Relaxed point defects in Ba2Ti3O8 (C2/m)

Each is one defect in a periodic cell, named by the atoms that it adds and removes. Nearby atoms may have rearranged, and its site needn't be the most stable one. Unless it was free, the lattice is the bulk crystal's, which may come from another functional.

As in place of one Ti atom (AsBa10O40Ti14, atomic moments summing to 0.8 μB), loosely relaxed in HSE06:
65
Lattice="-7.98 -3.0911 4.8628 2.7188 -3.0911 9.7548 -6.2262 9.2733 -0.0097" pbc="T T T"
O -1.243 1.289 0.726
O -5.825 2.986 1.916
Ti -6.865 7.393 2.321
Ti -7.141 4.55 2.428
O -5.766 5.933 2.36
O -8.296 6.028 2.425
As -1.13 1.581 2.536
O -1.976 3.125 2.58
O -2.453 0.505 3.019
Ba -10.414 6.182 3.905
Ba -4.227 3.055 3.98
O -0.614 -1.302 4.07
O -6.764 -1.807 4.306
O -6.709 1.728 4.294
O -6.678 4.359 4.29
Ti -8.008 3.08 4.884
Ti -1.876 0.035 4.959
O -3.058 -1.328 5.406
O -9.304 4.453 5.403
O -3.14 4.895 5.401
O -3.139 1.316 5.516
O -9.252 1.768 5.497
Ba -5.541 -0.05 5.727
Ba -11.718 3.141 5.684
Ba -5.605 6.228 5.654
O -13.451 5.537 6.586
O -1.31 0.035 6.763
O -7.602 3.228 6.815
Ti -2.76 4.584 7.206
O -7.638 6.215 7.203
Ti -2.652 -1.618 7.338
Ti -2.588 1.694 7.349
Ti -8.905 4.763 7.272
O -3.897 -3.016 7.369
Ti -8.654 1.551 7.377
O -3.897 3.095 7.399
O -7.255 0.523 7.474
O -3.931 -0.117 7.834
O -10.24 3.32 7.815
O -3.997 6.026 7.832
Ba -6.016 -3.066 8.818
Ba -5.979 3.075 8.882
Ba 0.272 -0.009 8.979
O -2.215 1.331 9.142
O -8.49 4.499 9.147
O -8.446 -1.733 9.17
O -2.148 -1.338 9.154
O -8.55 1.884 9.243
Ti -3.546 -0.068 9.732
Ti -9.836 3.237 9.682
Ti -3.413 6.002 9.756
O -4.812 -1.394 10.33
O -4.793 1.26 10.278
O -11.182 4.474 10.354
O -4.869 4.83 10.362
Ba -7.269 0.063 10.512
Ba -1.072 -3.111 10.589
O -9.394 3.229 11.636
O -9.397 -0.005 11.984
O -3.163 -3.149 12.128
Ti -4.39 -4.576 12.205
Ti -4.415 -1.684 12.205
O -5.656 -3.092 12.333
O -5.697 -0.033 12.675
O -10.111 1.733 13.878

As in place of one Ti atom (AsBa10O40Ti14, charge -1), relaxed in HSE06:
65
Lattice="-7.98 -3.0911 4.8628 2.7188 -3.0911 9.7548 -6.2262 9.2733 -0.0097" pbc="T T T"
O -1.338 1.258 0.584
O -5.823 2.981 1.932
As -0.997 1.617 2.305
O -5.767 5.921 2.331
Ti -6.867 7.387 2.307
Ti -7.14 4.551 2.401
O -8.308 6.024 2.434
O -2.284 0.554 3.015
Ba -4.148 3.041 3.938
Ba -10.408 6.226 3.922
O -0.615 -1.365 4.066
O -6.8 -1.818 4.301
O -6.687 1.752 4.312
O -6.648 4.372 4.282
Ti -1.737 0.12 4.909
Ti -7.976 3.124 4.907
O -3.045 -1.342 5.442
O -9.308 4.482 5.381
O -3.148 4.889 5.407
O -3.127 1.31 5.507
O -9.247 1.816 5.468
Ba -5.532 -0.047 5.716
Ba -11.723 3.158 5.667
Ba -5.612 6.212 5.681
O -13.466 5.508 6.543
O -7.603 3.295 6.81
O -1.429 -0.021 6.895
Ti -2.792 4.502 7.197
O -7.656 6.228 7.213
O -3.939 -3.033 7.346
Ti -2.673 -1.585 7.275
O -9.923 0.055 7.311
Ti -2.589 1.609 7.349
Ti -8.936 4.803 7.273
Ti -8.69 1.596 7.361
O -3.927 3.051 7.388
O -7.21 0.682 7.46
O -10.251 3.317 7.806
O -4.034 5.948 7.823
O -3.976 -0.113 7.853
Ba -6.058 -3.059 8.816
Ba 0.246 0.033 8.947
Ba -6.01 3.041 8.872
O -2.174 -1.346 9.202
O -2.238 1.325 9.18
O -8.606 1.883 9.245
O -8.511 4.516 9.153
O -8.271 -1.953 9.685
Ti -3.521 -0.115 9.739
Ti -9.845 3.261 9.693
Ti -3.453 5.959 9.689
O -4.795 1.255 10.296
O -4.896 4.807 10.349
O -4.83 -1.4 10.356
O -11.216 4.475 10.364
Ba -7.28 0.108 10.537
Ba -1.063 -3.118 10.62
O -9.372 3.273 11.623
O -9.419 -0.045 12.004
Ti -4.359 -4.548 12.204
O -3.152 -3.136 12.154
Ti -4.442 -1.652 12.23
O -5.646 -3.087 12.358
O -5.691 -0.037 12.682
O -10.103 1.726 13.845

Sc in place of one Ba atom (Ba9O40ScTi15, charge +1), loosely relaxed in r2SCAN:
65
Lattice="-7.98 -3.0911 4.8628 2.7188 -3.0911 9.7548 -6.2262 9.2733 -0.0097" pbc="T T T"
O -1.124 1.387 0.682
O -5.879 2.982 1.881
O -8.365 6.131 2.307
O -5.832 6.064 2.285
Ti -7.227 4.627 2.362
Ti -6.938 7.516 2.362
O -2.081 3.083 2.611
O -2.199 0.357 3.04
Ba -10.401 6.257 3.903
Ba -4.256 3.125 3.997
O -0.77 -1.539 4.199
O -6.743 1.772 4.245
O -6.717 4.43 4.24
O -6.646 -1.714 4.272
Ti -8.03 3.151 4.807
Ti -1.691 0.014 4.902
Ti -14.156 6.152 4.895
O -3.029 1.375 5.44
O -9.355 4.465 5.433
O -3.136 4.961 5.446
O -3.079 -1.284 5.533
O -9.23 1.755 5.509
Ba -11.703 3.168 5.682
Ba -5.577 6.241 5.701
Ba -5.544 0.051 5.752
O -7.456 -3.275 6.837
O -1.215 0.254 6.767
O -7.515 3.29 6.787
O -7.76 6.213 7.158
Ti -2.553 1.625 7.261
Ti -2.713 4.543 7.27
Ti -8.776 4.608 7.277
Ti -2.838 -1.692 7.353
Ti -8.747 -1.556 7.389
O -7.555 0.051 7.393
Ti -8.9 1.39 7.355
O -3.908 3.129 7.379
O -4.153 -2.996 7.607
O -3.888 0.049 7.79
O -10.134 3.112 7.771
O -3.96 6.29 7.829
Ba 0.283 -0.006 8.941
Ba -5.992 3.063 8.951
Sc -5.559 -3.023 9.084
O -8.013 -2.114 9.145
O -2.175 -1.33 9.147
O -2.19 1.346 9.198
O -8.495 1.818 9.236
O -8.447 4.481 9.167
Ti -3.441 0.023 9.694
Ti -9.767 3.159 9.685
O -11.225 4.645 10.091
O -4.865 -1.532 10.158
O -4.869 1.194 10.268
O -4.818 4.904 10.293
Ba -7.298 -0.118 10.515
Ba -0.996 -3.064 10.643
O -9.411 3.306 11.609
O -9.384 0.084 12.045
O -3.123 -3.074 12.104
Ti -4.431 -4.59 12.243
Ti -4.346 -1.702 12.171
O -5.653 -3.074 12.267
O -5.781 0.08 12.673
O -10.158 1.809 13.968

Sc in place of one Ba atom (Ba9O40ScTi15, charge +1), loosely relaxed in HSE06:
65
Lattice="-7.98 -3.0911 4.8628 2.7188 -3.0911 9.7548 -6.2262 9.2733 -0.0097" pbc="T T T"
Ti -6.198 9.223 0.034
O -1.131 1.377 0.684
O -5.876 2.983 1.875
O -8.353 6.123 2.332
O -5.845 6.077 2.281
Ti -7.228 4.629 2.363
Ti -6.94 7.512 2.376
O -2.079 3.08 2.62
O -2.197 0.373 3.045
Ba -10.396 6.237 3.921
Ba -4.245 3.117 4.005
O -0.753 -1.51 4.199
O -6.739 1.765 4.241
O -6.713 4.415 4.232
O -6.653 -1.724 4.269
Ti -8.024 3.145 4.792
Ti -1.692 0.024 4.904
O -3.037 1.372 5.45
O -9.347 4.446 5.432
O -3.057 -1.283 5.542
O -9.219 1.755 5.514
O -3.131 4.958 5.453
Ba -11.715 3.171 5.68
Ba -5.6 6.241 5.697
Ba -5.557 0.049 5.756
O -1.201 0.293 6.746
O -7.477 -3.284 6.814
O -7.505 3.302 6.78
Ti -2.551 1.628 7.25
O -7.791 6.202 7.153
Ti -8.902 1.372 7.35
Ti -2.72 4.533 7.266
Ti -8.762 4.583 7.267
Ti -2.85 -1.706 7.36
Ti -8.763 -1.56 7.378
O -7.573 0.05 7.37
O -3.901 3.138 7.387
O -4.16 -2.969 7.624
O -3.879 0.051 7.796
O -10.133 3.116 7.772
O -3.962 6.29 7.829
Ba 0.305 -0.004 8.935
Ba -5.979 3.055 8.959
Sc -5.517 -3.014 9.133
O -8.015 -2.088 9.125
O -2.18 -1.326 9.135
O -2.181 1.342 9.186
O -8.503 1.819 9.22
O -8.451 4.469 9.157
Ti -3.423 0.038 9.693
Ti -9.766 3.155 9.674
O -11.227 4.637 10.095
O -4.865 -1.518 10.18
O -4.853 1.205 10.274
O -4.833 4.898 10.307
Ba -7.304 -0.103 10.495
Ba -1.029 -3.052 10.639
O -9.411 3.321 11.599
O -9.402 0.084 12.027
O -3.128 -3.077 12.104
Ti -4.326 -1.715 12.174
Ti -4.43 -4.605 12.261
O -5.625 -3.076 12.293
O -5.776 0.091 12.678
O -10.176 1.807 13.96

Sc in place of one Ba atom (Ba9O40ScTi15, atomic moments summing to 0.9 μB), relaxed in HSE06:
65
Lattice="-7.98 -3.0911 4.8628 2.7188 -3.0911 9.7548 -6.2262 9.2733 -0.0097" pbc="T T T"
O -1.176 1.398 0.661
O -5.861 6.021 2.306
Ti -7.176 4.768 2.374
O -8.452 6.073 2.362
Ti -7.075 7.666 2.419
O -2.075 3.028 2.672
O -2.056 0.23 3.035
Ba -4.265 3.121 4.011
Ba -10.436 6.258 3.953
O -6.67 -1.682 4.235
O -6.702 1.744 4.248
O -6.775 4.397 4.234
O -0.628 -1.493 4.332
Ti -8.049 3.067 4.725
Ti -7.975 -3.085 4.869
Ti -1.625 -0.03 4.946
O -3.022 1.374 5.429
O -9.368 4.406 5.42
O -3.136 4.963 5.437
O -9.227 1.721 5.542
O -3.015 -1.274 5.564
Ba -11.782 3.201 5.721
Ba -5.609 6.162 5.732
Ba -5.54 0.03 5.762
O -7.422 -3.099 6.745
O -1.124 0.408 6.723
O -7.468 3.286 6.78
O -7.854 6.17 7.139
Ti -2.558 1.65 7.221
Ti -8.738 4.498 7.225
Ti -2.725 4.562 7.259
Ti -2.917 -1.752 7.397
Ti -8.633 -1.625 7.36
O -7.552 0.035 7.359
Ti -8.93 1.316 7.38
O -3.912 3.156 7.375
O -4.305 -2.892 7.616
O -3.859 0.084 7.784
O -10.123 3.1 7.761
O -3.968 6.303 7.801
Ba 0.296 0.022 8.917
Ba -5.981 3.059 8.98
O -7.866 -2.097 9.123
O -2.186 -1.338 9.11
Sc -5.653 -2.984 9.154
O -2.168 1.35 9.185
O -8.509 1.812 9.221
O -8.45 4.47 9.158
Ti -3.425 0.065 9.698
Ti -9.769 3.186 9.676
O -11.234 4.638 10.077
O -4.883 -1.502 10.166
O -4.826 1.217 10.278
O -4.832 4.931 10.281
Ba -7.305 -0.084 10.528
Ba -1.023 -3.028 10.657
O -3.114 -0.176 11.607
O -9.414 3.312 11.592
O -9.409 0.121 12.026
O -3.145 -3.076 12.072
Ti -4.351 -1.67 12.148
Ti -4.433 -4.561 12.217
O -5.645 -3.076 12.245
O -5.779 -0.106 12.676
O -10.184 1.835 13.953

Zr in place of one Ba atom (Ba9O40Ti15Zr, charge +2), loosely relaxed in r2SCAN:
65
Lattice="-7.98 -3.0911 4.8628 2.7188 -3.0911 9.7548 -6.2262 9.2733 -0.0097" pbc="T T T"
O -8.303 6.156 2.315
Ti -7.249 4.594 2.406
O -5.795 5.909 2.391
Ti -6.802 7.446 2.381
O -2.079 3.194 2.648
O -2.082 0.502 3.133
Ba -10.427 6.128 3.784
Ba -4.298 3.1 3.993
O -0.661 -1.417 4.187
O -6.836 1.747 4.243
O -6.582 -1.81 4.285
O -6.753 4.383 4.284
Ti -8.106 3.151 4.803
Ti -1.952 -0.181 4.933
Ti -13.986 6.01 4.976
O -3.219 -1.365 5.415
O -3.183 4.982 5.396
O -3.104 1.319 5.458
O -9.328 1.802 5.509
O -9.378 4.514 5.46
O -8.809 -1.676 5.703
Ba -11.755 3.188 5.724
Ba -5.592 6.249 5.679
Ba -5.621 0.021 5.77
O -13.276 5.486 6.665
O -1.363 -0.025 6.759
O -7.606 3.288 6.833
Ti -2.74 4.529 7.166
O -7.736 6.255 7.152
Ti -2.665 1.645 7.258
Ti -8.825 4.681 7.269
Ti -2.697 -1.601 7.405
O -7.547 0.327 7.444
Ti -8.898 1.575 7.37
O -3.954 3.097 7.356
Ti -8.748 -1.318 7.458
O -4.098 -2.928 7.592
O -3.925 0.019 7.812
O -10.163 3.23 7.778
O -3.969 6.255 7.855
O -7.419 -2.022 8.743
Zr -5.594 -2.975 8.947
Ba 0.31 -0.056 8.994
Ba -6.013 3.122 8.976
O -2.173 -1.339 9.186
O -2.207 1.341 9.171
O -8.492 4.585 9.2
O -8.531 1.925 9.291
Ti -3.476 0.068 9.709
Ti -9.787 3.257 9.676
O -11.348 4.689 10.028
O -4.877 -1.58 10.162
O -4.889 1.203 10.261
O -4.783 4.959 10.377
Ba -7.279 -0.087 10.454
Ba -0.965 -3.052 10.756
O -3.219 -0.139 11.644
O -9.485 3.321 11.586
O -9.451 0.008 11.891
O -3.121 -3.103 12.141
Ti -4.333 -1.768 12.186
Ti -4.495 -4.658 12.328
O -5.663 -3.12 12.324
O -5.9 0.172 12.705
O -10.119 1.719 13.827

Zr in place of one Ba atom (Ba9O40Ti15Zr), loosely relaxed in r2SCAN:
65
Lattice="-7.98 -3.0911 4.8628 2.7188 -3.0911 9.7548 -6.2262 9.2733 -0.0097" pbc="T T T"
O -1.114 1.35 0.669
O -5.801 6.031 2.313
Ti -7.148 4.726 2.406
O -8.317 6.214 2.496
Ti -6.929 7.634 2.465
O -2.039 3.011 2.635
O -1.958 0.041 2.987
Ba -10.474 6.227 3.872
Ba -4.233 3.108 3.972
O -6.667 -1.694 4.207
O -0.148 -1.321 4.276
O -6.708 1.752 4.305
O -6.742 4.406 4.272
Ti -1.634 -0.108 4.919
Ti -14.124 6.139 4.878
Ti -8.052 3.174 4.955
O -2.974 -1.371 5.391
O -2.88 1.356 5.377
O -9.371 4.499 5.441
O -3.163 4.941 5.424
O -9.324 1.761 5.478
Ba -5.479 -0.013 5.696
Ba -11.745 3.119 5.657
Ba -5.587 6.159 5.787
O -7.241 -3.162 6.835
O -7.613 3.177 6.807
O -1.306 -0.073 6.85
Ti -2.586 1.671 7.25
O -7.492 0.127 7.278
Ti -8.857 1.419 7.31
O -3.934 3.1 7.324
Ti -2.746 4.599 7.271
Ti -9.005 4.789 7.342
O -7.708 6.186 7.263
Ti -2.684 -1.582 7.351
Ti -8.656 -1.515 7.372
O -4.198 -3.052 7.599
O -3.928 0.018 7.746
O -10.232 3.13 7.78
O -3.979 6.115 7.87
Zr -5.869 -3.046 8.933
Ba -6.008 3.143 8.898
Ba 0.254 -0.049 8.972
O -7.883 -1.954 9.126
O -2.263 -1.348 9.208
O -2.252 1.313 9.167
O -8.514 1.841 9.2
O -8.519 4.499 9.193
Ti -3.572 0.032 9.646
Ti -9.814 3.133 9.633
O -5.086 -1.557 9.969
O -11.366 4.721 10.048
O -4.903 1.275 10.283
O -4.719 4.873 10.354
Ba -7.295 -0.006 10.543
Ba -0.998 -3.071 10.667
O -3.242 -0.15 11.619
O -9.484 3.302 11.576
O -3.157 -3.05 12.059
O -9.382 0.054 12.083
Ti -4.373 -4.446 12.19
O -5.678 -3.046 12.324
Ti -4.477 -1.544 12.303
O -5.74 -0.059 12.677
O -10.096 1.811 13.962

Zr in place of one Ba atom (Ba9O40Ti15Zr, charge +1, atomic moments summing to 0.9 μB), loosely relaxed in r2SCAN:
65
Lattice="-7.98 -3.0911 4.8628 2.7188 -3.0911 9.7548 -6.2262 9.2733 -0.0097" pbc="T T T"
O -0.905 1.401 0.777
Ti -7.241 4.687 2.408
O -5.83 5.966 2.363
O -8.347 6.16 2.406
Ti -6.819 7.571 2.407
O -2.053 3.119 2.663
O -1.975 0.317 3.059
Ba -10.48 6.148 3.817
Ba -4.273 3.113 4.001
O -6.705 -1.774 4.205
O -0.528 -1.39 4.258
O -6.745 1.768 4.306
O -6.777 4.419 4.278
Ti -1.898 -0.207 4.94
Ti -8.061 3.184 4.945
O -3.16 -1.407 5.429
O -3.03 1.304 5.388
O -9.364 4.507 5.448
O -3.161 4.956 5.408
O -9.346 1.789 5.486
Ba -11.769 3.174 5.74
Ba -5.576 6.219 5.716
Ba -5.591 -0.03 5.754
O -13.348 5.536 6.659
O -1.332 -0.011 6.759
O -7.616 3.197 6.809
Ti -2.61 1.637 7.235
Ti -2.812 4.547 7.213
O -7.638 6.231 7.228
Ti -8.88 1.573 7.331
O -3.955 3.038 7.301
Ti -8.931 4.804 7.33
Ti -2.683 -1.643 7.416
Ti -8.745 -1.352 7.405
O -7.55 0.272 7.362
O -4.145 -2.993 7.603
O -3.927 0.038 7.802
O -10.202 3.118 7.814
O -4.077 5.931 7.909
O -7.429 -1.988 8.765
Ba -5.996 3.18 8.913
Zr -5.624 -2.962 8.997
Ba 0.285 -0.044 8.965
O -2.205 -1.33 9.211
O -2.202 1.344 9.157
O -8.531 4.571 9.208
O -8.465 1.913 9.264
Ti -3.504 0.086 9.675
Ti -9.761 3.174 9.676
O -4.902 -1.524 10.133
O -11.326 4.722 10.131
O -4.891 1.257 10.272
O -4.83 4.939 10.409
Ba -7.302 -0.074 10.453
Ba -0.994 -3.041 10.71
O -3.206 -0.128 11.643
O -9.498 3.325 11.59
O -9.436 0.001 11.953
O -3.135 -3.044 12.124
Ti -4.341 -4.418 12.186
O -5.668 -3.036 12.315
Ti -4.466 -1.528 12.275
O -5.756 -0.037 12.651
O -10.083 1.737 13.856
Ti -11.367 2.925 14.598

Zr in place of one Ba atom (Ba9O40Ti15Zr, charge +2), loosely relaxed in HSE06:
65
Lattice="-7.98 -3.0911 4.8628 2.7188 -3.0911 9.7548 -6.2262 9.2733 -0.0097" pbc="T T T"
O -8.302 6.126 2.316
Ti -7.249 4.585 2.402
O -5.81 5.903 2.381
Ti -6.81 7.425 2.375
O -2.063 3.211 2.632
O -2.103 0.567 3.172
Ba -10.425 6.112 3.799
Ba -4.264 3.115 3.989
O -0.706 -1.405 4.154
O -6.817 1.75 4.246
O -6.591 -1.823 4.297
O -6.75 4.381 4.274
Ti -8.094 3.16 4.793
Ti -1.988 -0.178 4.941
Ti -13.998 5.981 4.978
O -3.228 -1.36 5.415
O -3.184 4.982 5.417
O -3.142 1.313 5.491
O -9.312 1.815 5.501
O -9.369 4.508 5.458
O -8.803 -1.693 5.726
Ba -11.761 3.2 5.728
Ba -5.6 6.267 5.667
Ba -5.637 0.015 5.787
O -13.294 5.448 6.64
O -1.378 -0.032 6.743
O -7.607 3.297 6.829
O -7.755 6.25 7.139
Ti -2.746 4.517 7.164
Ti -2.675 1.652 7.26
Ti -8.818 4.675 7.259
Ti -2.686 -1.603 7.423
O -7.555 0.338 7.431
Ti -8.892 1.577 7.355
O -3.942 3.098 7.383
Ti -8.751 -1.31 7.454
O -4.084 -2.917 7.603
O -3.918 0.003 7.828
O -10.156 3.231 7.778
O -3.961 6.258 7.855
O -7.382 -1.991 8.705
Zr -5.563 -2.947 8.962
Ba 0.332 -0.044 8.996
Ba -6.012 3.119 8.981
O -2.16 -1.337 9.18
O -2.208 1.334 9.165
O -8.494 4.576 9.189
O -8.544 1.931 9.281
Ti -3.467 0.075 9.713
Ti -9.779 3.258 9.666
O -11.359 4.702 10
O -4.875 -1.575 10.185
O -4.878 1.194 10.261
Ba -7.281 -0.074 10.431
O -4.794 4.948 10.385
Ba -0.992 -3.05 10.748
O -3.214 -0.146 11.641
O -9.489 3.333 11.58
O -9.469 -0.001 11.875
O -3.118 -3.105 12.153
Ti -4.313 -1.78 12.207
O -5.633 -3.127 12.348
Ti -4.488 -4.673 12.356
O -5.885 0.161 12.707
O -10.126 1.719 13.82

Zr in place of one Ba atom (Ba9O40Ti15Zr, charge +1, atomic moments summing to 0.9 μB), relaxed in HSE06:
65
Lattice="-7.98 -3.0911 4.8628 2.7188 -3.0911 9.7548 -6.2262 9.2733 -0.0097" pbc="T T T"
O -5.809 5.885 2.331
O -8.314 6.085 2.29
Ti -6.805 7.415 2.343
Ti -7.235 4.568 2.39
O -2.065 3.195 2.64
O -2.09 0.516 3.135
Ba -10.43 6.106 3.778
Ba -4.253 3.086 4.022
O -0.71 -1.451 4.119
O -6.55 -1.803 4.322
O -6.767 1.768 4.298
O -6.762 4.407 4.272
Ti -8.077 3.165 4.834
Ti -1.983 -0.216 4.93
Ti -14.009 6.01 4.972
O -3.249 -1.376 5.376
O -9.374 4.478 5.423
O -3.228 5.03 5.356
O -3.015 1.304 5.481
O -9.311 1.783 5.484
O -8.796 -1.674 5.728
Ba -11.76 3.161 5.69
Ba -5.595 6.307 5.68
Ba -5.59 0.03 5.811
O -1.318 -0.259 6.723
O -13.317 5.458 6.659
O -7.634 3.255 6.822
O -7.738 6.181 7.13
Ti -2.73 4.624 7.166
Ti -8.885 1.574 7.337
Ti -2.675 1.752 7.291
Ti -8.864 4.704 7.278
Ti -2.626 -1.592 7.416
O -7.548 0.335 7.434
O -3.992 2.992 7.359
Ti -8.762 -1.323 7.465
O -4.056 -2.999 7.561
O -3.912 -0.125 7.835
O -10.183 3.194 7.76
O -3.99 6.376 7.913
O -7.393 -1.996 8.72
Zr -5.545 -2.937 8.921
Ba -6.011 3.112 8.948
Ba 0.323 -0.083 8.996
O -2.127 -1.385 9.184
O -2.22 1.287 9.173
O -8.517 4.561 9.158
O -8.555 1.921 9.284
Ti -9.829 3.211 9.643
Ti -3.482 0.027 9.708
O -11.398 4.726 9.967
O -4.85 -1.584 10.181
O -4.875 1.172 10.237
O -4.804 4.951 10.367
Ba -7.286 -0.098 10.453
Ba -1.031 -3.1 10.765
O -3.193 -0.145 11.645
O -9.497 3.404 11.559
O -9.376 -0.086 11.97
O -3.118 -3.061 12.192
Ti -4.331 -1.725 12.256
Ti -4.462 -4.621 12.389
O -5.631 -3.084 12.371
O -5.8 0.059 12.683
O -10.129 1.751 13.861

Zr in place of one Ba atom (Ba9O40Ti15Zr), loosely relaxed in HSE06:
65
Lattice="-7.98 -3.0911 4.8628 2.7188 -3.0911 9.7548 -6.2262 9.2733 -0.0097" pbc="T T T"
Ti -6.219 9.209 0.039
O -1.152 1.386 0.612
O -5.84 6.029 2.296
Ti -7.126 4.77 2.378
O -8.328 6.18 2.5
Ti -7.004 7.704 2.539
O -2.047 3.073 2.573
O -1.965 0.183 2.932
Ba -10.451 6.215 3.909
Ba -4.179 3.046 4.021
O -6.747 -1.703 4.137
O 0.157 -1.233 4.239
O -6.656 1.766 4.334
O -6.745 4.417 4.267
Ti -1.482 -0.184 4.769
Ti -8.012 3.216 5.03
O -2.951 -1.374 5.416
O -3.2 4.943 5.423
O -2.776 1.341 5.47
O -9.28 1.797 5.491
O -9.378 4.477 5.475
Ba -5.515 -0.091 5.709
Ba -11.785 3.119 5.666
Ba -5.636 6.149 5.816
O -7.328 -3.029 6.783
O -1.068 -0.317 6.805
O -7.569 3.162 6.815
Ti -2.445 -1.394 7.249
Ti -2.695 1.818 7.24
O -7.879 6.149 7.247
Ti -8.662 -1.522 7.314
O -7.527 0.138 7.254
Ti -8.867 1.416 7.303
O -3.98 3.097 7.292
Ti -2.742 4.732 7.295
Ti -9.156 4.804 7.392
O -4.414 -3.369 7.607
O -3.847 -0.021 7.703
O -10.222 3.046 7.795
O -4.092 5.925 7.891
Ba -5.998 3.143 8.927
Zr -5.921 -3.124 9.004
Ba 0.307 0.032 9.002
O -7.947 -1.902 9.098
O -2.298 1.331 9.144
O -2.2 -1.304 9.195
O -8.501 1.824 9.22
O -8.601 4.488 9.208
Ti -3.539 -0.005 9.624
Ti -9.803 3.06 9.649
O -5.099 -1.567 9.922
O -11.33 4.702 10.175
O -4.883 1.247 10.276
O -4.807 4.919 10.355
Ba -0.999 -3.035 10.594
Ba -7.298 -0.025 10.569
O -3.219 -0.173 11.607
O -9.515 3.194 11.611
Ti -4.325 -4.345 12.135
O -3.091 -3.054 12.059
O -9.429 0.094 12.103
O -5.622 -3 12.344
Ti -4.462 -1.465 12.363
O -5.731 -0.104 12.698
O -10.109 1.844 13.989
